Relaxed crystal structures

Sr (Fm-3m), no spin, relaxed in r2SCAN+rVV10:
{"group": "Fm-3m", "cell": {"a": 6.063}, "sites": [["Sr", "4a", 0, 0, 0]]}

Li3ScBi2 (I-42d), relaxed in r2SCAN+rVV10:
{"group": "I-42d", "cell": {"a": 6.759, "c": 13.364}, "sites": [["Sc", "4a", 0, 0, 0], ["Li", "4b", 0, 0, 0.5], ["Li", "8c", 0, 0, 0.2567], ["Bi", "8d", 0.2419, 0.25, 0.125]]}

Li3ScBi2 (Pn-3m), relaxed in r2SCAN+rVV10:
{"group": "Pn-3m", "origin": 1, "cell": {"a": 6.691}, "sites": [["Sc", "2a", 0, 0, 0], ["Bi", "4b", 0.25, 0.25, 0.25], ["Li", "6d", 0, 0.5, 0.5]]}

Li3ScBi2 (Ibam), relaxed in r2SCAN+rVV10:
{"group": "Ibam", "cell": {"a": 6.731, "b": 13.36, "c": 6.891}, "sites": [["Sc", "4a", 0, 0, 0.25], ["Li", "4b", 0.5, 0, 0.25], ["Li", "8g", 0, 0.2568, 0.25], ["Bi", "8j", 0.2432, 0.1241, 0]]}

Li4ScMgBi3 (C2221), relaxed in r2SCAN+rVV10:
{"group": "C222_1", "cell": {"a": 20.131, "b": 6.758, "c": 6.739}, "sites": [["Mg", "4a", 0.7507, 0, 0], ["Sc", "4a", 0.0826, 0, 0], ["Li", "4a", 0.9148, 0, 0], ["Li", "4a", 0.2536, 0, 0], ["Li", "4a", 0.4159, 0, 0], ["Li", "4a", 0.5801, 0, 0], ["Bi", "4b", 0, 0.7553, 0.25], ["Bi", "8c", 0.8344, 0.2486, 0.2557]]}

Li4ScMgBi3 (R3m), relaxed in r2SCAN+rVV10:
{"group": "R3m", "cell": {"a": 4.602, "c": 32.978}, "sites": [["Sc", "3a", 0, 0, 0], ["Bi", "3a", 0, 0, 0.7148], ["Bi", "3a", 0, 0, 0.4929], ["Bi", "3a", 0, 0, 0.2831], ["Li", "3a", 0, 0, 0.8067], ["Li", "3a", 0, 0, 0.4062], ["Li", "3a", 0, 0, 0.1074], ["Li", "3a", 0, 0, 0.1927], ["Mg", "3a", 0, 0, 0.5799]]}
